Relaxed structures: amorphous Ge15Sb10Se75

A learned potential made each cell by melting and quenching, and DFT then relaxed it at 0 K.

A cell of the glass, with its volume free (Ge15Sb10Se75), relaxed in r2SCAN+rVV10:
100
Lattice="14.5182 0 0 0 14.5182 0 0 0 14.5182" pbc="T T T"
Se 4.408 1.048 0.649
Se 6.777 4.137 0.719
Se 8.827 5.223 1.005
Se 6.288 8.033 1.118
Se 3.168 2.918 1.319
Se 2.833 7.691 1.269
Sb 7.942 11.189 1.315
Se 10.345 12.183 1.528
Se 8.378 1.175 1.585
Se 2.877 12.296 1.69
Se 0.388 5.038 1.833
Se 12.129 0.885 1.899
Se 0.795 11.242 1.938
Ge 8.033 7.049 2.347
Se 9.813 8.617 2.529
Ge 10.083 14.3 2.487
Ge 1.851 6.465 3.014
Se 13.627 14.268 3.321
Se 6.623 12.096 3.403
Se 12.557 9.919 4.12
Se 6.89 4.175 4.159
Se 12.009 5.829 4.245
Se 4.324 9.336 4.239
Se 9.053 3.341 4.434
Se 3.437 5.369 4.415
Ge 11.139 8.048 4.411
Se 6.608 9.982 4.424
Se 7.273 6.458 4.507
Se 0.802 7.814 4.639
Se 14.318 1.542 4.677
Se 9.288 14.178 4.716
Se 4.39 13.714 5.19
Se 12.377 2.145 5.872
Ge 2.502 6.878 5.993
Sb 11.464 13.897 6.057
Se 2.755 2.536 6.365
Ge 11.067 5.681 6.402
Ge 12.724 10.568 6.423
Se 14.354 12.324 6.435
Se 3.971 8.767 6.511
Se 1.731 10.839 6.487
Se 10.173 7.92 6.573
Se 9.499 3.863 6.671
Sb 2.374 14.494 6.691
Se 10.626 11.41 7.058
Se 14.511 4.455 7.178
Ge 5.593 14.15 7.176
Se 6.569 1.785 7.259
Se 7.318 12.53 7.305
Se 5.318 5.241 7.39
Se 13.563 8.719 7.67
Ge 4.586 3.02 7.782
Se 1.685 5.861 8.008
Se 12.569 5.304 8.22
Se 10.455 0.524 8.3
Se 1.078 9.709 8.43
Se 14.047 1.377 8.628
Se 3.875 14.106 8.8
Se 6.741 8.137 8.924
Sb 8.836 12.989 9.337
Se 12.441 14.256 9.392
Se 4.053 10.779 9.722
Se 8.652 5.056 9.956
Sb 5.393 5.367 9.996
Se 4.042 3.126 10.094
Se 8.704 7.466 10.081
Se 0.997 0.696 10.321
Ge 5.059 8.804 10.578
Se 11.839 9.807 10.662
Se 7.332 0.022 10.773
Se 3.503 7.042 10.793
Se 0.001 7.428 10.834
Se 0.366 11.442 10.836
Se 11.451 2.85 10.933
Se 0.118 5.06 11.261
Sb 9.453 10.404 11.514
Ge 2.649 11.42 11.576
Se 8.515 3.889 11.987
Se 0.54 2.087 12.187
Ge 12.465 4.593 12.184
Ge 12.749 8.22 12.18
Se 3.505 13.507 12.312
Se 10.374 12.711 12.374
Se 6.127 9.656 12.48
Se 11.147 6.508 12.568
Sb 12.588 1.341 12.74
Ge 8.357 13.876 12.843
Se 6.271 4.164 12.873
Se 14.288 12.33 13.001
Se 2.647 9.79 13.323
Sb 7.461 7.59 13.369
Se 3.189 4.124 13.767
Se 9.584 9.165 13.757
Se 9.21 1.36 13.924
Sb 1.472 6.099 14.222
Ge 0.547 10.437 14.229
Se 6.718 12.862 14.177
Se 12.651 3.463 14.265
Se 13.389 8.754 14.433
Sb 2.251 14.199 14.513

A cell of the glass, with its volume free (Ge15Sb10Se75), relaxed in r2SCAN+rVV10:
100
Lattice="14.5432 0 0 0 14.5432 0 0 0 14.5432" pbc="T T T"
Se 9.108 13.255 0.279
Se 12.343 1.2 0.369
Ge 3.112 10.253 0.446
Se 12.367 11.614 0.636
Se 1.536 8.406 0.693
Se 6.532 1.695 0.978
Se 3.453 7.099 1.117
Se 0.842 13.914 1.201
Se 3.648 3.609 1.702
Ge 11.122 4.926 1.984
Se 9.954 6.973 2.201
Ge 8.609 12.382 2.414
Se 8.258 10.018 2.607
Se 3.509 11.045 2.648
Se 9.955 3.007 2.736
Se 2.654 5.502 2.68
Se 13.309 5.049 2.844
Se 7.631 1.011 2.912
Se 0.257 12.581 3.023
Sb 5.02 9.019 3.205
Se 6.739 13.421 3.455
Se 10.754 12.353 3.614
Se 3.807 0.599 3.859
Se 0.118 1.887 4.024
Se 11.39 0.067 4.144
Se 14.49 9.492 4.325
Se 7.02 10.19 4.625
Ge 9.186 3.838 4.826
Se 6.814 4.192 4.844
Se 1.506 7.802 4.816
Sb 13.867 14.112 4.957
Ge 2.229 1.879 5.11
Se 6.952 6.511 5.187
Se 10.285 5.903 5.288
Se 10.854 9.046 5.32
Se 2.974 4.15 5.418
Sb 12.725 5.031 5.38
Se 3.651 8.521 5.433
Se 12.131 2.456 5.861
Se 4.488 12.005 5.891
Ge 4.267 14.373 6.066
Ge 12.974 9.568 6.223
Sb 9.968 11.297 6.276
Se 7.897 13.962 6.434
Se 9.92 2.522 6.669
Se 6.172 0.949 6.976
Se 12.402 11.743 7.113
Se 2.358 0.71 7.186
Se 6.613 6.912 7.509
Se 1.048 11.264 7.479
Se 2.206 4.739 7.551
Ge 3.362 11.397 7.859
Se 13.874 8.211 8.034
Se 8.318 5.535 8.404
Se 8.817 9.916 8.409
Se 12.511 4.889 8.475
Se 9.018 13.83 8.53
Se 3.863 9.196 8.598
Se 4.313 4.553 8.734
Se 11.916 7.279 8.886
Sb 7.306 11.953 9.082
Se 3.803 13.067 9.525
Se 11.334 3.465 9.81
Sb 0.54 11.007 9.996
Se 7.246 4.359 10.136
Se 1.614 13.364 10.418
Se 0.989 4.945 10.478
Se 2.695 9.55 10.628
Ge 3.142 4.003 10.701
Se 6.425 8.047 10.805
Se 11.538 10.529 11.129
Se 3.28 1.674 11.158
Sb 8.933 9.436 11.196
Se 9.979 6.628 11.394
Se 12.919 2.902 11.538
Ge 7.603 6.233 11.63
Se 7.765 11.844 11.628
Se 11.143 13.944 11.775
Se 13.435 7.507 11.95
Se 7.961 0.859 12.017
Se 13.49 13.655 12.018
Sb 4.772 11.388 12.312
Sb 1.379 6.668 12.481
Se 4.147 4.878 12.69
Ge 11.365 1.574 12.765
Se 9.237 2.604 13.025
Se 1.915 1.672 13.061
Se 2.226 11.625 13.321
Ge 11.536 10.24 13.415
Se 5.016 13.467 13.934
Se 7.479 5.902 13.989
Se 5.123 9.42 14.049
Ge 2.567 3.742 14.099
Sb 9.908 6.872 14.1
Se 12.644 8.114 14.06
Se 9.29 9.612 14.065
Ge 7.154 14.429 14.057
Se 11.365 4.651 14.199
Se 0.567 4.975 14.289
Ge 13.386 13.668 14.413

A cell of the glass, with its volume free (Ge15Sb10Se75), relaxed in r2SCAN+rVV10:
100
Lattice="14.4592 0 0 0 14.4592 0 0 0 14.4592" pbc="T T T"
Se 10.623 2.883 0.472
Se 14.123 1.783 0.645
Se 3.334 11.529 0.612
Se 14.416 12.504 0.603
Ge 9.513 13.61 0.76
Se 3.373 2.765 1.044
Se 11.514 6.557 1.003
Se 14.378 8.528 1.061
Se 7.815 5.32 1.225
Se 13.063 14.262 1.417
Se 11.126 10.24 1.638
Ge 10.099 4.798 1.735
Se 6.437 8.509 1.671
Se 7.093 1.994 2.016
Ge 1.516 1.735 2.1
Se 2.891 6.11 2.142
Sb 0.28 6.16 2.142
Sb 6.722 11.07 2.16
Se 7.36 14.103 2.331
Se 8.534 7.831 2.446
Se 3.241 8.425 2.568
Se 10.803 12.361 2.608
Se 2.25 13.965 2.576
Ge 4.812 2.146 2.824
Ge 13.121 9.558 2.791
Se 4.15 11.182 2.862
Se 10.747 0.943 3.465
Se 0.108 11.209 3.66
Se 3.928 0.283 4.024
Se 0.748 2.924 4.03
Se 10.418 4.874 4.08
Se 4.789 3.748 4.588
Se 4.322 7.862 4.701
Se 12.527 8.194 4.668
Se 8.199 7.719 4.84
Sb 9.012 13.971 4.814
Ge 10.157 2.668 4.94
Se 7.605 9.876 5.347
Se 13.04 12.011 5.303
Ge 2.617 3.275 5.459
Se 5.102 9.753 5.725
Se 8.091 1.851 5.766
Se 1.885 5.414 6.348
Ge 13.025 9.863 6.336
Se 11.859 2.957 6.553
Se 2.102 11.081 6.593
Sb 0.749 0.068 6.702
Se 10.769 13.554 6.887
Se 5.726 5.736 7.039
Se 6.483 12.263 7.232
Se 2.594 1.822 7.337
Se 0.656 9.436 7.428
Se 11.24 9.675 7.935
Ge 11.539 1.057 7.959
Ge 3.582 5.805 7.996
Se 13.42 6.476 7.954
Se 2.111 12.837 8.148
Se 6.75 7.643 8.158
Sb 14.455 4.025 8.354
Sb 8.159 0.125 8.569
Se 13.747 0.658 8.797
Se 9.844 6.426 8.842
Se 3.008 7.918 8.805
Se 6.144 1.758 9.235
Se 11.692 11.589 9.202
Ge 6.822 11.37 9.326
Se 10.088 1.56 9.748
Se 3.662 4.181 9.701
Ge 11.986 5.979 9.738
Se 8.326 9.492 9.682
Ge 5.104 8.315 9.962
Se 4.748 10.653 10.246
Sb 7.815 5.752 10.309
Se 12.672 3.836 10.414
Se 1.44 4.48 10.461
Sb 4.978 14.421 10.601
Se 7.905 12.992 10.692
Se 2.555 1.026 10.89
Ge 12.267 10.865 11.414
Se 7.398 8.181 11.525
Se 12.764 7.292 11.706
Se 0.178 10.855 11.722
Se 3.913 6.864 11.945
Se 12.788 14.297 11.953
Se 9.469 4.845 12.11
Se 11.14 8.905 12.233
Se 11.24 12.672 12.673
Ge 0.16 13.019 12.743
Se 7.944 0.999 12.829
Se 2.245 14.182 12.839
Se 5.566 3.889 12.894
Se 5.612 1.018 13.006
Se 2.493 8.236 13.146
Se 5.78 6.347 13.371
Sb 12.382 4.983 13.534
Se 4.256 9.974 13.633
Sb 8.053 3.471 13.764
Se 8.649 11.421 14.172
Se 6.299 11.903 14.16
Se 0.439 5.019 14.26

A cell of the glass, with its volume free (Ge15Sb10Se75), relaxed in r2SCAN+rVV10:
100
Lattice="14.5629 0 0 0 14.5629 0 0 0 14.5629" pbc="T T T"
Se 1.071 11.975 0.025
Ge 13.323 12.271 0.003
Se 3.059 8.861 0.089
Se 12.377 10.137 0.488
Se 6.297 0.788 0.682
Se 9.738 12.852 0.668
Ge 4.799 7.834 1.33
Se 8.825 4.884 1.604
Sb 12.504 6.385 1.592
Se 0.504 6.672 1.58
Ge 5.742 13.243 1.639
Se 12.538 3.749 1.817
Se 12.568 13.673 1.861
Ge 7.28 10.155 2.206
Se 3.942 5.874 2.305
Se 9.767 1.288 2.487
Ge 7.44 1.692 2.57
Se 9.148 8.797 2.583
Se 3.62 13.339 2.637
Ge 10.422 3.55 2.815
Se 7.018 4.019 2.822
Se 0.991 1.449 2.896
Se 5.179 9.452 3.028
Se 7.458 12.36 3.057
Se 0.008 13.866 3.101
Sb 4.019 1.186 3.612
Ge 0.182 7.634 3.728
Se 0.589 9.974 3.694
Se 12.492 7.022 4.115
Se 11.462 11.195 4.182
Se 6.488 0.684 4.47
Ge 4.751 6.256 4.551
Se 0.478 2.912 4.663
Ge 9.735 9.656 4.755
Se 10.052 4.529 4.932
Se 6.955 6.83 4.959
Se 12.123 1.23 5.343
Ge 13.48 10.593 5.288
Se 4.565 4.076 5.492
Se 1.35 6.585 5.529
Se 3.31 7.833 5.615
Sb 10.062 14.271 5.841
Se 3.201 0.348 5.939
Se 7.98 10.752 5.905
Se 14.435 12.67 6.062
Se 10.258 7.907 6.25
Ge 11.332 3.186 6.423
Ge 1.634 1.975 6.57
Se 8.437 1.614 6.757
Sb 6.797 4.661 6.803
Se 13.164 4.521 7.12
Se 13.281 9.061 7.101
Sb 8.534 9.053 7.843
Se 2.241 3.875 7.892
Se 0.865 9.738 7.897
Se 0.243 0.867 8.157
Se 3.615 11.445 8.243
Se 11.008 13.816 8.184
Se 9.916 2.681 8.253
Se 5.718 6.494 8.333
Se 0.287 11.977 8.291
Se 5.98 2.76 8.828
Se 8.788 13.491 8.913
Se 10.489 10.301 8.968
Se 5.738 10.713 8.964
Ge 12.577 5.375 9.266
Se 0.127 6.474 9.336
Se 10.745 6.847 9.475
Sb 3.383 13.768 9.508
Sb 0.849 2.777 9.825
Sb 4.681 4.646 9.844
Se 9.196 11.632 10.363
Se 12.111 3.767 10.928
Se 5.559 13.549 10.936
Sb 9.717 4.981 11.006
Ge 0.058 8.06 11.099
Se 13.409 10.12 11.085
Se 2.998 1.963 11.196
Se 2.446 8.427 11.166
Se 5.504 11.208 11.223
Se 1.738 12.683 11.195
Se 6.566 5.885 11.306
Se 8.434 1.943 11.539
Se 12.52 13.183 12.509
Se 8.52 14.391 12.453
Se 2.454 3.801 12.59
Se 9.96 8.644 12.57
Se 13.48 6.997 12.881
Ge 12.307 9.076 12.921
Se 2.861 7.13 13.051
Se 9.863 6.417 13.233
Sb 2.037 14.088 13.334
Se 14.526 1.155 13.425
Se 8.427 3.347 13.512
Se 6.399 5.053 13.508
Se 10.585 14.321 13.761
Se 1.339 2.773 14.446
Se 6.669 7.448 14.414
Se 7.153 10.358 14.357
Se 5.225 11.695 14.435

A cell of the glass, with its volume free (Ge15Sb10Se75), relaxed in r2SCAN+rVV10:
100
Lattice="14.5568 0 0 0 14.5568 0 0 0 14.5568" pbc="T T T"
Se 9.302 13.024 0.071
Se 9.008 2.093 0.359
Se 7.125 9.753 0.486
Se 3.096 10.166 0.741
Se 4.19 2.923 0.826
Sb 13.283 6.87 0.931
Se 10.649 7.24 0.884
Se 0.632 2.169 1.005
Sb 5.282 11.528 1.123
Se 13.895 9.512 1.171
Ge 10.509 11.274 1.232
Se 11.819 1.282 1.427
Se 1.92 5.995 1.774
Ge 2.24 3.629 1.934
Se 12.68 12.161 1.989
Sb 8.792 0.016 2.092
Se 6.165 0.101 2.248
Se 5.67 3.955 2.322
Se 10.217 9.06 2.303
Sb 9.248 4.497 2.614
Se 12.13 3.351 2.661
Ge 3.483 9.259 2.907
Se 12.086 14.14 3.148
Se 4.802 7.324 3.163
Se 8.907 11.616 3.338
Se 13.078 6.447 3.518
Ge 6.352 2.031 3.605
Sb 6.974 8.719 3.72
Se 5.003 10.972 3.702
Se 1.382 8.983 3.966
Se 2.92 14.133 3.968
Se 2.55 3.284 4.241
Sb 1.044 6.382 4.203
Se 8.583 2.55 4.291
Se 7.623 6.048 4.265
Se 1.669 12.23 4.486
Sb 0.971 1.268 4.611
Se 9.947 5.989 4.663
Se 11.751 2.611 4.985
Sb 9.474 13.006 5.44
Se 5.364 1.607 5.769
Se 13.679 3.275 5.979
Se 6.966 12.779 6.148
Se 6.862 8.658 6.343
Se 11.888 8.268 6.472
Se 5.982 3.69 6.666
Se 4.049 5.039 6.841
Se 13.942 9.317 6.847
Se 1.848 11.715 6.774
Se 13.413 12.82 6.797
Se 3.793 10.332 7.007
Se 10.036 11.027 7.037
Se 1.642 1.333 7.141
Ge 7.681 10.736 7.127
Se 12.312 6.083 7.207
Ge 14.306 0.176 7.951
Se 8.697 4.991 8.36
Se 12.374 1.499 8.578
Se 4.755 13.865 8.735
Se 10.886 14.235 8.659
Ge 4.751 11.482 8.851
Ge 10.685 6.141 9.016
Sb 9.042 2.51 9.123
Ge 13.495 12.058 9.099
Ge 3.916 5.406 9.198
Se 14.116 9.764 9.155
Se 0.369 5.288 9.331
Se 2.059 6.909 9.392
Se 6.894 10.579 9.363
Se 10.204 8.381 9.589
Se 5.743 6.822 9.884
Se 0.565 13.621 9.866
Se 6.608 2.041 10.017
Se 11.506 12.674 10.299
Se 3.555 3.495 10.569
Se 3.557 11.268 10.914
Se 11.486 5.222 11.031
Ge 4.409 13.486 11.057
Ge 1.301 4.09 11.158
Se 7.026 5.539 11.287
Se 10.23 2.669 11.449
Se 9.571 0.391 11.824
Se 14.386 2.331 11.787
Ge 7.289 0.92 12.009
Sb 10.625 7.574 12.082
Se 3.037 0.505 12.194
Se 13.221 7.79 12.271
Se 0.19 11.14 12.274
Se 6.418 13.279 12.308
Se 6.133 9.342 12.964
Se 1.324 5.302 13.215
Se 4.623 7.577 13.327
Se 10.977 10.566 13.33
Se 5.934 5.693 13.456
Ge 13.191 9.813 13.511
Se 0.283 13.063 13.679
Se 6.961 2.464 13.816
Ge 14.332 3.581 13.818
Se 2.524 13.554 13.948
Se 12.163 4.223 14.421

A cell of the glass, with its volume free (Ge15Sb10Se75), relaxed in r2SCAN+rVV10:
100
Lattice="14.4773 0 0 0 14.4773 0 0 0 14.4773" pbc="T T T"
Se 1.978 8.212 0.043
Se 4.115 11.168 0.343
Sb 0.185 0.236 0.404
Se 8.513 3.718 0.637
Se 8.048 11.977 0.744
Se 10.297 12.602 0.889
Se 9.036 9.328 0.969
Ge 3.723 13.396 0.997
Se 7.238 7.762 1.08
Se 7.206 14.377 1.327
Sb 5.004 5.287 1.359
Se 2.782 3.923 1.551
Sb 12.094 3.196 1.891
Se 9.721 2.156 1.965
Se 13.219 7.952 2.083
Se 13.024 0.8 2.346
Se 1.767 13.762 2.277
Se 5.337 14.132 2.65
Se 4.049 7.19 2.797
Se 9.904 5.98 2.991
Se 1.653 9.902 2.974
Se 9.843 9.571 3.147
Se 6.289 3.818 3.158
Ge 6.128 8.2 3.183
Se 5.835 10.544 3.3
Se 0.667 7.78 3.382
Sb 9.696 12.202 3.431
Ge 7.88 5.275 4.134
Se 12.715 3.688 4.398
Se 11.919 11.535 4.6
Ge 10.855 5.021 4.941
Se 3.689 1.591 5.213
Se 7.083 7.275 5.152
Ge 2.101 10.498 5.228
Se 3.276 12.554 5.243
Se 6.865 10.962 5.351
Se 14.298 14.092 5.505
Se 10.543 0.565 5.63
Se 8.923 3.847 5.722
Se 2.56 5.323 5.652
Se 6.936 0.66 5.795
Sb 1.557 2.82 6.081
Ge 12.139 13.342 6.116
Se 12.097 8.36 6.153
Se 3.655 9.113 6.382
Se 0.159 10.648 6.538
Ge 4.796 11.223 6.571
Se 11.214 6.318 6.895
Sb 0.126 8.078 6.86
Ge 8.759 0.035 7.133
Sb 5.027 1.56 7.43
Se 5.858 4.091 7.36
Se 0.513 0.411 7.591
Ge 3.646 4.917 7.671
Se 8.583 12.199 7.652
Se 2.62 13.43 8.27
Se 2.377 3.066 8.53
Se 12.407 12.892 8.458
Se 8.023 6.902 8.685
Se 6.497 8.714 8.678
Se 5.026 12.208 8.659
Se 9.137 1.393 9.058
Se 10.691 9.383 9.12
Ge 10.416 11.76 9.07
Se 12.587 2.843 9.215
Se 3.505 6.544 9.421
Se 0.252 8.386 9.452
Se 10.918 4.318 9.947
Se 1.201 6.276 9.872
Se 6.853 5.443 10.075
Se 12.308 6.265 10.138
Se 2.434 0.016 10.339
Ge 8.657 14.459 10.889
Ge 5.941 8.786 11.019
Se 6.273 14.289 11.021
Se 13.755 2.243 11.139
Se 9.698 8.941 11.233
Se 3.638 9.355 11.21
Se 4.405 3.511 11.328
Se 9.855 12.446 11.274
Sb 13.322 12.779 11.85
Se 6.786 6.791 12.042
Ge 11.375 7.427 11.999
Se 1.455 13.078 11.975
Se 2.231 3.127 12.167
Sb 4.511 11.593 12.232
Se 6.898 10.533 12.265
Se 12.412 0.746 12.36
Se 9.139 1.032 12.945
Se 5.969 3.513 13.037
Se 12.969 8.881 12.969
Se 9.847 4.064 13.187
Se 3.159 6.695 13.167
Sb 6.457 0.956 13.333
Se 3.836 0.522 13.766
Ge 2.028 4.75 13.934
Se 14.157 5.119 13.862
Se 10.652 6.247 13.909
Ge 14.207 7.437 14.418
Se 13.658 12.335 14.379
